Relaxed crystal structures

RuSi (P213), relaxed in PBE0:
{"group": "P2_13", "cell": {"a": 4.684}, "sites": [["Ru", "4a", 0.1213, 0.1213, 0.1213], ["Si", "4a", 0.4124, 0.4124, 0.4124]]}
